Relaxed structures from a DFT study of these cases:
- a 2-atom Sn cluster on graphene
- a single Sn adatom on graphene
- a 3-atom Sn cluster on graphene
- a 4-atom Sn cluster on graphene
- a 5-atom Sn cluster on graphene
- a 6-atom Sn cluster on graphene

They can include metastable forms and reference structures, such as a clean host or a free molecule. Learned potentials proposed many of the starting structures, and made any amorphous part.

A slab (C50Sn, net moment 2 μB), relaxed in r2SCAN+rVV10:
51
Lattice="12.2745 0 0 6.1372 10.63 0 0 0 18.5" pbc="T T F"
C 0.001 0 2.004
C 2.455 0 1.996
C 4.909 0 2
C 7.363 0.004 2.011
C 9.821 0.004 2.016
C 1.227 0.709 1.998
C 3.682 0.709 1.996
C 6.136 0.71 1.998
C 8.592 0.711 2.002
C 11.047 0.71 2.002
C 1.227 2.126 1.996
C 3.682 2.126 1.995
C 6.137 2.127 1.989
C 8.592 2.127 1.989
C 11.047 2.127 1.992
C 2.455 2.835 1.997
C 4.909 2.834 1.989
C 7.364 2.835 1.986
C 9.82 2.835 1.987
C 12.275 2.834 1.992
C 2.455 4.251 2.001
C 4.91 4.251 1.989
C 7.365 4.252 1.983
C 9.82 4.252 1.984
C 12.274 4.252 1.991
C 3.683 4.959 1.998
C 6.137 4.96 1.986
C 8.592 4.961 1.982
C 11.047 4.96 1.987
C 13.501 4.96 1.999
C 3.685 6.375 2.012
C 6.138 6.377 1.989
C 8.592 6.378 1.984
C 11.047 6.378 1.989
C 13.499 6.375 2.012
C 4.912 7.085 2.003
C 7.365 7.087 1.987
C 9.819 7.087 1.987
C 12.273 7.086 2.002
C 14.73 7.08 2.044
C 4.914 8.503 2.016
C 7.366 8.504 1.992
C 9.819 8.504 1.99
C 12.271 8.503 2.012
C 6.139 9.212 2.002
C 8.592 9.213 1.991
C 11.046 9.213 1.999
C 13.496 9.216 2.043
C 15.963 9.216 2.048
C 14.729 8.504 2.066
Sn 14.764 8.52 4.841

A slab (C50Sn, net moment 2 μB), relaxed in r2SCAN+rVV10:
51
Lattice="12.2745 0 0 6.1372 10.63 0 0 0 18.5" pbc="T T F"
C 2.455 0 1.998
C 4.91 0 1.998
C 1.228 0.708 2.001
C 3.682 0.709 1.995
C 6.136 0.708 2
C 8.59 0.705 2.013
C 11.049 0.704 2.013
C 1.229 2.126 1.996
C 3.682 2.126 1.988
C 6.136 2.126 1.996
C 8.586 2.123 2.042
C 11.053 2.122 2.043
C 2.456 2.835 1.986
C 4.909 2.835 1.987
C 7.36 2.836 2.009
C 12.279 2.836 2.008
C 2.455 4.252 1.983
C 4.909 4.252 1.984
C 7.363 4.253 1.999
C 9.819 4.259 2.041
C 12.276 4.253 1.997
C 3.682 4.961 1.982
C 6.137 4.961 1.988
C 8.589 4.964 2.012
C 11.05 4.964 2.01
C 13.503 4.961 1.986
C 3.682 6.378 1.984
C 6.137 6.378 1.989
C 8.591 6.379 2.002
C 11.048 6.379 2.001
C 13.502 6.379 1.987
C 4.91 7.087 1.987
C 7.364 7.087 1.994
C 9.82 7.088 2.005
C 12.275 7.087 1.992
C 14.73 7.087 1.986
C 4.91 8.504 1.992
C 7.365 8.504 1.995
C 9.82 8.504 2.001
C 12.274 8.504 1.994
C 14.729 8.504 1.99
C 6.137 9.212 1.994
C 8.592 9.212 1.999
C 11.047 9.213 1.998
C 13.502 9.212 1.993
C 15.957 9.213 1.993
C 6.138 10.629 2.001
C 13.501 10.629 2
C 15.957 10.629 2.004
C 9.819 2.835 2.062
Sn 9.825 2.801 4.824

A slab (C50Sn, net moment 1.8 μB), relaxed in PBEsol:
51
Lattice="12.294 0 0 6.147 10.6469 0 0 0 18.5294" pbc="T T F"
C 0.001 0.001 2.009
C 2.459 0 1.996
C 4.916 0.001 2.005
C 7.374 0.007 2.027
C 9.837 0.008 2.031
C 1.229 0.71 1.999
C 3.689 0.71 1.998
C 6.146 0.712 2.003
C 8.606 0.715 2.009
C 11.065 0.712 2.007
C 1.229 2.13 1.996
C 3.688 2.13 1.994
C 6.147 2.131 1.985
C 8.606 2.131 1.983
C 11.065 2.131 1.987
C 2.459 2.84 1.998
C 4.917 2.839 1.985
C 7.376 2.84 1.977
C 9.836 2.84 1.979
C 12.295 2.839 1.988
C 2.459 4.257 2.005
C 4.919 4.258 1.985
C 7.377 4.259 1.971
C 9.835 4.259 1.972
C 12.293 4.258 1.987
C 3.69 4.967 2.003
C 6.147 4.968 1.978
C 8.606 4.969 1.969
C 11.064 4.968 1.979
C 13.522 4.967 2.005
C 3.693 6.383 2.027
C 6.148 6.387 1.984
C 8.606 6.388 1.973
C 11.063 6.388 1.985
C 13.518 6.383 2.029
C 4.922 7.096 2.01
C 7.378 7.098 1.979
C 9.834 7.098 1.98
C 12.29 7.096 2.011
C 4.925 8.516 2.032
C 7.378 8.517 1.988
C 9.834 8.517 1.987
C 12.287 8.516 2.029
C 6.149 9.227 2.007
C 8.606 9.228 1.988
C 11.062 9.227 2.005
C 14.753 7.088 2.078
C 14.752 8.517 2.099
C 13.515 9.232 2.078
C 15.991 9.232 2.082
Sn 14.792 8.552 4.681

A slab (C50Sn, net moment 1.9 μB), relaxed in rev-vdW-DF2:
51
Lattice="12.3195 0 0 6.1598 10.669 0 0 0 18.5679" pbc="T T F"
C 0.001 0.001 2.011
C 2.464 0 2.004
C 4.927 0.001 2.01
C 7.39 0.005 2.021
C 9.857 0.005 2.022
C 1.232 0.711 2.006
C 3.696 0.711 2.006
C 6.159 0.713 2.006
C 8.624 0.714 2.007
C 11.088 0.713 2.007
C 1.232 2.134 2.004
C 3.696 2.134 2.003
C 6.16 2.135 1.995
C 8.624 2.135 1.992
C 11.088 2.135 1.996
C 2.464 2.845 2.006
C 4.928 2.845 1.997
C 7.391 2.845 1.99
C 9.856 2.846 1.991
C 12.32 2.845 1.997
C 2.464 4.266 2.01
C 4.929 4.267 1.995
C 7.392 4.268 1.987
C 9.855 4.268 1.987
C 12.319 4.267 1.996
C 3.697 4.978 2.006
C 6.16 4.978 1.99
C 8.624 4.979 1.985
C 11.087 4.978 1.991
C 13.55 4.977 2.007
C 3.699 6.397 2.021
C 6.16 6.401 1.993
C 8.624 6.401 1.987
C 11.087 6.401 1.994
C 13.548 6.397 2.023
C 4.93 7.111 2.008
C 7.392 7.113 1.991
C 9.855 7.113 1.991
C 12.317 7.111 2.009
C 4.933 8.534 2.023
C 7.393 8.535 1.997
C 9.855 8.535 1.996
C 12.314 8.534 2.023
C 6.162 9.246 2.008
C 8.624 9.247 1.998
C 11.086 9.246 2.007
C 14.783 7.104 2.061
C 14.783 8.535 2.084
C 13.544 9.251 2.061
C 16.023 9.251 2.062
Sn 14.802 8.55 4.779

A slab (C50Sn2, net moment 2 μB), relaxed in r2SCAN+rVV10:
52
Lattice="12.2745 0 0 6.1372 10.63 0 0 0 18.5" pbc="T T F"
C 0 0 2.001
C 2.455 0 2.006
C 4.91 0 2.005
C 7.365 -0.001 2
C 9.82 -0.001 1.997
C 1.227 0.708 2.005
C 3.682 0.709 2.006
C 6.137 0.708 2.001
C 8.592 0.707 1.996
C 11.047 0.708 1.997
C 1.228 2.126 2.004
C 3.682 2.126 2.005
C 6.137 2.126 1.995
C 8.591 2.126 1.989
C 11.048 2.125 1.996
C 2.455 2.835 2.006
C 4.91 2.835 2.001
C 7.364 2.834 1.985
C 9.82 2.835 1.99
C 12.275 2.834 2
C 2.455 4.252 2.006
C 4.909 4.252 2
C 7.364 4.252 1.989
C 9.821 4.253 1.986
C 12.275 4.252 2.001
C 3.682 4.961 2.004
C 6.136 4.961 1.995
C 8.593 4.961 1.99
C 11.048 4.961 1.995
C 13.502 4.961 2.006
C 3.682 6.378 2.004
C 6.137 6.379 1.996
C 8.592 6.379 1.996
C 11.047 6.378 2.001
C 13.502 6.378 2.006
C 4.91 7.087 2.001
C 7.364 7.087 1.996
C 9.82 7.087 2
C 12.275 7.087 2.006
C 14.729 7.087 2.006
C 4.91 8.504 2.001
C 7.364 8.504 2.001
C 9.819 8.504 2.004
C 12.274 8.504 2.006
C 14.73 8.504 2.004
C 6.137 9.213 2.001
C 8.592 9.213 2.004
C 11.047 9.213 2.006
C 13.502 9.212 2.004
C 15.957 9.213 2.001
Sn 9.259 2.337 5.442
Sn 7.876 4.726 5.441

A slab (C50Sn2, net moment 2 μB), relaxed in PBEsol:
52
Lattice="12.294 0 0 6.147 10.6469 0 0 0 18.5294" pbc="T T F"
C 0 0 2.004
C 2.459 0 2.009
C 4.918 0 2.009
C 7.376 -0.001 2.003
C 9.836 -0.001 2
C 1.229 0.71 2.008
C 3.688 0.71 2.009
C 6.147 0.71 2.004
C 8.606 0.709 1.999
C 11.065 0.709 2
C 1.23 2.129 2.008
C 3.688 2.129 2.008
C 6.146 2.129 1.998
C 8.605 2.129 1.993
C 11.066 2.129 1.999
C 2.459 2.839 2.009
C 4.917 2.839 2.004
C 7.375 2.838 1.988
C 9.836 2.84 1.993
C 12.295 2.839 2.003
C 2.459 4.259 2.009
C 4.917 4.259 2.003
C 7.376 4.258 1.992
C 9.836 4.259 1.989
C 12.294 4.259 2.005
C 3.688 4.969 2.007
C 6.146 4.969 1.998
C 8.607 4.969 1.993
C 11.065 4.969 1.999
C 13.524 4.969 2.009
C 3.688 6.388 2.007
C 6.147 6.389 1.999
C 8.606 6.389 1.999
C 11.065 6.389 2.004
C 13.524 6.388 2.009
C 4.918 7.098 2.004
C 7.376 7.098 1.999
C 9.835 7.099 2.003
C 12.294 7.098 2.009
C 14.753 7.098 2.009
C 4.918 8.518 2.004
C 7.376 8.518 2.004
C 9.835 8.518 2.007
C 12.294 8.518 2.009
C 14.753 8.518 2.007
C 6.147 9.227 2.005
C 8.606 9.227 2.007
C 11.065 9.227 2.009
C 13.524 9.227 2.007
C 15.982 9.227 2.004
Sn 7.889 4.734 5.45
Sn 9.274 2.341 5.451

A slab (C50Sn2, net moment 2 μB), relaxed in rev-vdW-DF2:
52
Lattice="12.3195 0 0 6.1598 10.669 0 0 0 18.5679" pbc="T T F"
C 0 0 2.006
C 2.464 0 2.013
C 4.928 0 2.013
C 7.392 0 2.007
C 9.856 0 2.002
C 1.232 0.711 2.011
C 3.696 0.711 2.014
C 6.16 0.711 2.009
C 8.624 0.71 2.003
C 11.088 0.711 2.002
C 1.232 2.134 2.012
C 3.696 2.134 2.013
C 6.159 2.134 2.002
C 8.623 2.133 1.999
C 11.088 2.133 2.004
C 2.464 2.845 2.014
C 4.928 2.845 2.009
C 7.391 2.845 1.994
C 9.856 2.846 1.999
C 12.32 2.845 2.008
C 2.464 4.268 2.014
C 4.927 4.268 2.007
C 7.391 4.267 1.999
C 9.856 4.268 1.994
C 12.32 4.268 2.009
C 3.696 4.979 2.011
C 6.159 4.979 2.002
C 8.624 4.979 1.999
C 11.088 4.979 2.003
C 13.552 4.979 2.014
C 3.696 6.402 2.011
C 6.16 6.402 2.001
C 8.624 6.402 2.003
C 11.088 6.402 2.009
C 13.552 6.402 2.014
C 4.928 7.113 2.006
C 7.391 7.113 2.001
C 9.856 7.113 2.007
C 12.32 7.113 2.014
C 14.784 7.113 2.013
C 4.928 8.535 2.006
C 7.391 8.535 2.006
C 9.856 8.535 2.011
C 12.319 8.535 2.014
C 14.784 8.535 2.011
C 6.16 9.246 2.006
C 8.623 9.246 2.011
C 11.088 9.246 2.014
C 13.552 9.246 2.011
C 16.015 9.246 2.006
Sn 9.289 2.336 5.482
Sn 7.889 4.757 5.479

A slab (C50Sn3), relaxed in r2SCAN+rVV10:
53
Lattice="12.2745 0 0 6.1372 10.63 0 0 0 18.5" pbc="T T F"
C 2.453 0 1.996
C 4.908 -0.001 2.014
C 7.363 -0.001 2.003
C 9.817 0 1.971
C 1.226 0.708 1.984
C 3.683 0.709 2.009
C 6.138 0.709 2.013
C 8.592 0.711 1.991
C 11.047 0.71 1.968
C 1.226 2.124 1.998
C 3.68 2.125 2.012
C 6.136 2.125 2.014
C 8.591 2.127 1.999
C 11.045 2.127 1.986
C 2.454 2.835 2.01
C 4.91 2.834 2.015
C 7.365 2.836 2.01
C 9.82 2.837 1.997
C 12.275 2.835 1.997
C 2.455 4.251 2.011
C 4.91 4.251 2.012
C 7.365 4.252 2.012
C 9.819 4.253 2.008
C 12.274 4.251 2.009
C 3.684 4.961 2.009
C 6.139 4.96 2.009
C 8.593 4.963 2.011
C 11.049 4.962 2.012
C 13.504 4.96 2.011
C 3.682 6.377 1.997
C 6.137 6.377 1.997
C 8.592 6.379 2.009
C 11.047 6.378 2.015
C 13.502 6.377 2.01
C 4.912 7.086 1.986
C 7.366 7.087 1.998
C 9.822 7.089 2.012
C 12.277 7.087 2.013
C 14.731 7.086 1.999
C 4.909 8.503 1.967
C 7.363 8.503 1.984
C 9.818 8.505 2.009
C 12.274 8.504 2.012
C 14.729 8.503 1.991
C 6.138 9.213 1.962
C 8.592 9.214 1.996
C 11.049 9.213 2.013
C 13.504 9.213 2.003
C 15.958 9.214 1.971
C 18.409 10.629 1.962
Sn 10.442 0.742 5.585
Sn 16.558 8.451 5.583
Sn 6.657 9.894 5.796

A slab (C50Sn3), relaxed in r2SCAN+rVV10:
53
Lattice="12.2745 0 0 6.1372 10.63 0 0 0 18.5" pbc="T T F"
C 0 0 2.009
C 4.909 0 1.997
C 7.363 0 2.007
C 9.819 -0.001 2.015
C 1.229 0.709 1.996
C 3.683 0.709 1.985
C 6.138 0.71 1.996
C 8.594 0.709 2.01
C 11.048 0.709 2.012
C 1.226 2.126 1.985
C 3.68 2.125 1.964
C 6.136 2.126 1.986
C 8.591 2.125 2.007
C 11.046 2.126 2.009
C 2.456 2.835 1.964
C 4.909 2.835 1.969
C 7.366 2.835 1.997
C 9.82 2.835 2.01
C 12.275 2.835 1.997
C 2.454 4.251 1.97
C 4.909 4.252 1.974
C 7.363 4.251 2
C 9.819 4.252 2.01
C 12.274 4.251 1.996
C 3.683 4.962 1.974
C 6.139 4.962 1.993
C 8.593 4.96 2.01
C 11.048 4.961 2.007
C 13.503 4.961 1.986
C 6.136 6.378 2.005
C 8.591 6.376 2.014
C 11.046 6.378 2.011
C 13.501 6.377 1.997
C 15.956 6.378 1.993
C 4.911 7.088 2.005
C 7.366 7.087 2.013
C 9.82 7.086 2.015
C 12.276 7.087 2.007
C 14.73 7.088 2
C 4.909 8.504 2.013
C 7.363 8.503 2.014
C 9.819 8.503 2.012
C 12.274 8.503 2.01
C 14.728 8.504 2.01
C 6.139 9.214 2.014
C 8.594 9.212 2.01
C 11.049 9.214 2.009
C 13.503 9.214 2.01
C 15.958 9.213 2.014
C 8.591 10.628 1.996
Sn 5.243 3.285 5.562
Sn 14.972 4.75 5.562
Sn 2.811 2.003 5.907

A slab (C50Sn3), relaxed in r2SCAN+rVV10:
53
Lattice="12.2745 0 0 6.1372 10.63 0 0 0 18.5" pbc="T T F"
C -0.001 0 2.01
C 2.454 0 2.01
C 4.909 -0.001 2.004
C 7.364 0 2
C 9.819 0 2.005
C 1.228 0.709 2.011
C 3.683 0.709 2.007
C 6.138 0.709 2.003
C 8.593 0.709 2.005
C 11.048 0.709 2.01
C 1.227 2.126 2.009
C 3.682 2.126 2.004
C 6.136 2.125 2.003
C 8.591 2.126 2.008
C 11.046 2.126 2.011
C 2.456 2.835 2.004
C 4.911 2.835 1.999
C 7.365 2.835 2.004
C 9.82 2.835 2.01
C 12.275 2.835 2.009
C 2.454 4.251 1.994
C 4.909 4.251 1.99
C 7.364 4.252 2.001
C 9.819 4.252 2.008
C 12.274 4.251 2.004
C 3.683 4.96 1.986
C 6.138 4.961 1.992
C 8.593 4.961 2.004
C 11.048 4.961 2.004
C 13.502 4.961 1.994
C 3.682 6.377 1.981
C 6.137 6.377 1.99
C 8.591 6.378 2.004
C 11.046 6.378 2
C 13.501 6.377 1.986
C 4.911 7.088 1.986
C 7.366 7.087 2
C 9.82 7.087 2.003
C 12.275 7.088 1.99
C 14.73 7.088 1.981
C 4.909 8.504 1.995
C 7.364 8.504 2.005
C 9.819 8.504 2.005
C 12.274 8.504 1.992
C 14.729 8.505 1.986
C 6.138 9.213 2.004
C 8.593 9.213 2.008
C 11.048 9.213 2.001
C 13.502 9.214 1.991
C 15.958 9.214 1.995
Sn 4.39 6.041 5.524
Sn 14.075 7.518 5.524
Sn 15.512 7.028 7.834

A slab (C50Sn3, net moment 2 μB), relaxed in r2SCAN+rVV10:
53
Lattice="12.2745 0 0 6.1372 10.63 0 0 0 18.5" pbc="T T F"
C 3.682 6.378 1.931
C 0 0 2.01
C 2.455 0 2.017
C 4.91 0 2.018
C 7.365 0 2.011
C 9.82 0 2.005
C 1.227 0.709 2.015
C 3.682 0.709 2.018
C 6.137 0.709 2.018
C 8.592 0.709 2.014
C 11.047 0.708 2.012
C 1.227 2.126 2.012
C 3.682 2.126 2.009
C 6.137 2.126 2.016
C 8.592 2.126 2.02
C 11.047 2.126 2.018
C 2.455 2.835 2.001
C 4.909 2.835 2.006
C 7.365 2.835 2.017
C 9.82 2.834 2.02
C 12.274 2.834 2.013
C 2.454 4.252 1.979
C 4.91 4.253 1.983
C 7.365 4.252 2.009
C 9.82 4.252 2.018
C 12.274 4.252 2.005
C 3.682 4.962 1.957
C 6.137 4.961 1.987
C 8.592 4.961 2.014
C 11.047 4.961 2.012
C 13.502 4.96 1.983
C 6.138 6.378 1.976
C 8.592 6.378 2.01
C 11.047 6.378 2.01
C 13.502 6.378 1.975
C 4.909 7.086 1.951
C 7.365 7.087 1.997
C 9.82 7.087 2.014
C 12.275 7.087 1.996
C 14.73 7.086 1.951
C 4.91 8.504 1.974
C 7.365 8.504 2.002
C 9.82 8.504 2.016
C 12.275 8.504 2.002
C 14.73 8.504 1.974
C 6.138 9.213 1.996
C 8.592 9.213 2.015
C 11.047 9.213 2.015
C 13.502 9.213 1.996
C 15.957 9.213 1.982
Sn 3.864 4.821 5.626
Sn 5.242 7.295 5.575
Sn 14.679 7.254 5.595

A slab (C50Sn3, net moment 2 μB), relaxed in r2SCAN+rVV10:
53
Lattice="12.2745 0 0 6.1372 10.63 0 0 0 18.5" pbc="T T F"
C 2.455 4.252 1.943
C 0 0 2.009
C 2.455 0 2.005
C 4.91 0 2.012
C 7.365 0 2.018
C 9.82 0 2.016
C 1.227 0.709 1.999
C 3.682 0.709 2.001
C 6.137 0.709 2.014
C 8.592 0.709 2.018
C 11.047 0.709 2.011
C 1.227 2.126 1.983
C 3.683 2.126 1.984
C 6.137 2.126 2.007
C 8.592 2.126 2.016
C 11.047 2.126 2.005
C 2.455 2.836 1.964
C 4.91 2.835 1.988
C 7.365 2.835 2.012
C 9.82 2.835 2.011
C 12.274 2.834 1.987
C 4.91 4.252 1.981
C 7.365 4.252 2.009
C 9.82 4.252 2.008
C 12.275 4.252 1.98
C 3.682 4.96 1.96
C 6.137 4.961 1.998
C 8.592 4.961 2.011
C 11.047 4.961 1.997
C 13.503 4.96 1.96
C 3.682 6.378 1.981
C 6.137 6.378 2.001
C 8.592 6.378 2.011
C 11.047 6.378 2.002
C 13.502 6.378 1.98
C 4.91 7.087 1.997
C 7.365 7.087 2.01
C 9.82 7.087 2.011
C 12.274 7.087 1.998
C 14.73 7.087 1.987
C 4.91 8.504 2.009
C 7.365 8.504 2.012
C 9.819 8.504 2.013
C 12.274 8.504 2.01
C 14.729 8.504 2.007
C 6.137 9.213 2.012
C 8.592 9.213 2.012
C 11.047 9.213 2.014
C 13.502 9.213 2.013
C 15.957 9.213 2.012
Sn 13.234 5.204 5.6
Sn 2.423 2.773 5.672
Sn 3.79 5.258 5.691

A slab (C50Sn3, net moment 2 μB), relaxed in r2SCAN+rVV10:
53
Lattice="12.2745 0 0 6.1372 10.63 0 0 0 18.5" pbc="T T F"
C 0 0 2.01
C 2.455 0 2.011
C 4.91 0 2.006
C 7.365 0 2.001
C 9.82 0 2.005
C 1.227 0.709 2.012
C 3.683 0.709 2.009
C 6.137 0.709 2.005
C 8.592 0.709 2.006
C 11.047 0.708 2.01
C 1.227 2.126 2.01
C 3.682 2.126 2.005
C 6.137 2.126 2.005
C 8.592 2.126 2.01
C 11.047 2.126 2.012
C 2.455 2.834 2.004
C 4.91 2.835 2.001
C 7.365 2.835 2.006
C 9.82 2.835 2.011
C 12.274 2.834 2.01
C 2.455 4.252 1.992
C 4.91 4.252 1.99
C 7.365 4.252 2.003
C 9.819 4.252 2.009
C 12.274 4.252 2.004
C 3.682 4.96 1.982
C 6.137 4.961 1.992
C 8.592 4.961 2.006
C 11.047 4.961 2.005
C 13.502 4.96 1.992
C 3.682 6.378 1.972
C 6.138 6.378 1.99
C 8.592 6.378 2.005
C 11.047 6.378 2
C 13.502 6.378 1.981
C 4.91 7.087 1.982
C 7.365 7.087 2.001
C 9.82 7.087 2.005
C 12.274 7.087 1.99
C 14.729 7.087 1.972
C 4.91 8.504 1.993
C 7.365 8.504 2.006
C 9.82 8.504 2.006
C 12.274 8.504 1.992
C 14.729 8.505 1.982
C 6.137 9.213 2.005
C 8.592 9.213 2.01
C 11.047 9.213 2.002
C 13.502 9.213 1.99
C 15.957 9.213 1.993
Sn 4.331 6.072 5.537
Sn 14.134 7.488 5.537
Sn 15.58 7.146 7.947

A slab (C50Sn3, net moment 2 μB), relaxed in PBEsol:
53
Lattice="12.294 0 0 6.147 10.6469 0 0 0 18.5294" pbc="T T F"
C 0 0 2.007
C 2.459 0 2.006
C 4.918 0 2.008
C 7.376 0 2.008
C 9.835 0 2.008
C 1.229 0.71 2.003
C 3.688 0.71 2.005
C 6.147 0.71 2.008
C 8.606 0.71 2.009
C 11.065 0.71 2.008
C 1.229 2.129 1.997
C 3.689 2.13 1.999
C 6.147 2.129 2.007
C 8.606 2.129 2.01
C 11.065 2.129 2.006
C 2.459 2.84 1.987
C 4.918 2.839 2
C 7.377 2.839 2.009
C 9.835 2.839 2.009
C 12.294 2.839 1.998
C 2.459 4.259 1.969
C 4.918 4.259 1.997
C 7.377 4.259 2.009
C 9.835 4.259 2.009
C 12.294 4.258 1.996
C 3.687 4.968 1.983
C 6.147 4.968 2.005
C 8.606 4.968 2.01
C 11.065 4.968 2.005
C 13.525 4.968 1.983
C 3.688 6.389 1.994
C 6.147 6.388 2.007
C 8.606 6.388 2.011
C 11.065 6.388 2.007
C 13.524 6.389 1.993
C 4.918 7.098 2.005
C 7.376 7.098 2.01
C 9.835 7.098 2.011
C 12.294 7.098 2.002
C 14.753 7.099 1.992
C 4.918 8.518 2.007
C 7.376 8.518 2.01
C 9.835 8.518 2.01
C 12.294 8.518 2.005
C 14.753 8.518 2.001
C 6.147 9.227 2.009
C 8.606 9.227 2.01
C 11.065 9.227 2.009
C 13.523 9.228 2.005
C 15.982 9.227 2.006
Sn 13.263 5.206 5.639
Sn 2.388 2.756 5.696
Sn 3.801 5.203 5.713

A slab (C50Sn3, net moment 2 μB), relaxed in rev-vdW-DF2:
53
Lattice="12.3195 0 0 6.1598 10.669 0 0 0 18.5679" pbc="T T F"
C 2.464 4.268 1.949
C 0 0 2.018
C 2.464 0 2.012
C 4.928 0 2.019
C 7.392 0 2.025
C 9.855 0 2.025
C 1.232 0.711 2.007
C 3.696 0.711 2.008
C 6.16 0.711 2.021
C 8.624 0.711 2.026
C 11.088 0.711 2.02
C 1.232 2.134 1.99
C 3.696 2.134 1.991
C 6.16 2.134 2.014
C 8.624 2.134 2.025
C 11.088 2.134 2.013
C 2.464 2.846 1.971
C 4.928 2.845 1.995
C 7.392 2.845 2.02
C 9.856 2.845 2.019
C 12.319 2.845 1.993
C 4.928 4.267 1.988
C 7.392 4.268 2.017
C 9.856 4.268 2.016
C 12.32 4.267 1.986
C 3.695 4.978 1.968
C 6.16 4.979 2.005
C 8.624 4.979 2.02
C 11.088 4.979 2.003
C 13.553 4.978 1.966
C 3.695 6.402 1.986
C 6.16 6.401 2.009
C 8.624 6.402 2.021
C 11.087 6.401 2.007
C 13.552 6.402 1.984
C 4.928 7.113 2.004
C 7.391 7.113 2.02
C 9.856 7.113 2.019
C 12.319 7.113 2.003
C 14.783 7.113 1.99
C 4.928 8.535 2.017
C 7.392 8.535 2.022
C 9.856 8.535 2.022
C 12.319 8.535 2.016
C 14.783 8.535 2.011
C 6.16 9.246 2.021
C 8.624 9.247 2.021
C 11.088 9.247 2.022
C 13.551 9.246 2.019
C 16.015 9.246 2.019
Sn 13.274 5.22 5.626
Sn 2.429 2.767 5.701
Sn 3.814 5.269 5.712

A slab (C50Sn3, net moment 2 μB), relaxed in PBEsol:
53
Lattice="12.294 0 0 6.147 10.6469 0 0 0 18.5294" pbc="T T F"
C 0 0 2.009
C 2.459 0 2.01
C 4.917 0 2.006
C 7.376 0 2.003
C 9.835 0 2.006
C 1.229 0.71 2.011
C 3.688 0.71 2.008
C 6.146 0.71 2.006
C 8.606 0.71 2.006
C 11.065 0.71 2.009
C 1.23 2.129 2.009
C 3.688 2.13 2.006
C 6.147 2.129 2.005
C 8.606 2.129 2.009
C 11.065 2.13 2.011
C 2.459 2.839 2.005
C 4.918 2.839 2.003
C 7.377 2.839 2.006
C 9.835 2.839 2.01
C 12.294 2.839 2.009
C 2.459 4.258 1.998
C 4.918 4.258 1.998
C 7.377 4.258 2.004
C 9.836 4.259 2.008
C 12.294 4.259 2.005
C 3.689 4.968 1.994
C 6.148 4.968 1.998
C 8.606 4.968 2.006
C 11.065 4.969 2.005
C 13.524 4.968 1.998
C 3.688 6.388 1.99
C 6.148 6.388 1.999
C 8.606 6.388 2.005
C 11.064 6.388 2.003
C 13.523 6.388 1.994
C 4.918 7.098 1.995
C 7.377 7.098 2.003
C 9.835 7.098 2.005
C 12.293 7.098 1.998
C 14.753 7.098 1.99
C 4.918 8.518 1.999
C 7.376 8.517 2.006
C 9.835 8.518 2.006
C 12.293 8.518 1.998
C 14.753 8.518 1.995
C 6.147 9.227 2.006
C 8.605 9.227 2.009
C 11.064 9.227 2.004
C 13.523 9.228 1.999
C 15.982 9.228 1.999
Sn 4.336 6.091 5.597
Sn 14.167 7.503 5.597
Sn 15.613 7.172 8.005

A slab (C50Sn3, net moment 2 μB), relaxed in rev-vdW-DF2:
53
Lattice="12.3195 0 0 6.1598 10.669 0 0 0 18.5679" pbc="T T F"
C 0 0 2.019
C 2.464 0 2.02
C 4.927 0 2.014
C 7.391 0 2.008
C 9.856 0 2.012
C 1.232 0.711 2.021
C 3.695 0.712 2.018
C 6.159 0.711 2.013
C 8.623 0.711 2.014
C 11.088 0.712 2.019
C 1.232 2.134 2.018
C 3.696 2.134 2.013
C 6.16 2.134 2.013
C 8.624 2.133 2.018
C 11.088 2.134 2.021
C 2.464 2.845 2.011
C 4.928 2.845 2.008
C 7.392 2.845 2.014
C 9.856 2.845 2.02
C 12.32 2.845 2.018
C 2.464 4.268 1.998
C 4.928 4.268 1.996
C 7.392 4.267 2.01
C 9.856 4.268 2.018
C 12.32 4.268 2.011
C 3.696 4.979 1.987
C 6.16 4.979 1.998
C 8.624 4.979 2.014
C 11.088 4.979 2.013
C 13.552 4.979 1.998
C 3.696 6.402 1.978
C 6.16 6.401 1.996
C 8.624 6.401 2.013
C 11.087 6.402 2.008
C 13.551 6.402 1.987
C 4.928 7.113 1.988
C 7.392 7.112 2.008
C 9.855 7.113 2.013
C 12.319 7.113 1.996
C 14.783 7.113 1.978
C 4.927 8.536 1.999
C 7.391 8.535 2.014
C 9.855 8.535 2.014
C 12.319 8.536 1.998
C 14.783 8.536 1.988
C 6.16 9.246 2.012
C 8.623 9.247 2.018
C 11.087 9.247 2.01
C 13.551 9.247 1.996
C 16.015 9.247 1.999
Sn 4.353 6.095 5.581
Sn 14.184 7.521 5.581
Sn 15.65 7.195 8.007

A slab (C50Sn4), relaxed in r2SCAN+rVV10:
54
Lattice="12.2745 0 0 6.1372 10.63 0 0 0 18.5" pbc="T T F"
C 0.001 0 1.99
C 2.455 0 2.013
C 4.91 0 2.012
C 7.364 0 1.989
C 9.819 -0.001 1.977
C 1.228 0.709 2.008
C 3.682 0.709 2.017
C 6.137 0.709 2.005
C 8.591 0.709 1.989
C 11.048 0.709 1.99
C 1.227 2.126 2.015
C 3.682 2.126 2.016
C 6.137 2.126 2.009
C 8.592 2.127 2.002
C 11.047 2.127 2.005
C 2.455 2.834 2.016
C 4.91 2.834 2.011
C 7.364 2.835 2.007
C 9.819 2.835 2.006
C 12.275 2.835 2.013
C 2.455 4.251 2.008
C 4.91 4.251 2.001
C 7.365 4.252 2.008
C 9.82 4.252 2.014
C 12.275 4.252 2.016
C 3.682 4.959 1.997
C 6.137 4.96 1.999
C 8.592 4.961 2.011
C 11.047 4.961 2.016
C 13.502 4.961 2.009
C 3.682 6.378 1.982
C 6.138 6.378 1.989
C 8.592 6.378 2.009
C 11.047 6.378 2.014
C 13.502 6.378 1.998
C 4.911 7.087 1.973
C 7.365 7.087 1.997
C 9.82 7.087 2.013
C 12.274 7.087 2.004
C 14.729 7.087 1.979
C 4.909 8.504 1.961
C 7.365 8.504 1.995
C 9.82 8.504 2.012
C 12.274 8.504 1.999
C 14.73 8.504 1.968
C 6.138 9.213 1.981
C 8.592 9.213 2.009
C 11.047 9.213 2.01
C 13.501 9.213 1.984
C 15.957 9.212 1.955
Sn 9.882 0.391 5.447
Sn 3.908 6.222 5.503
Sn 14.617 8.569 5.559
Sn 5.312 8.671 5.564
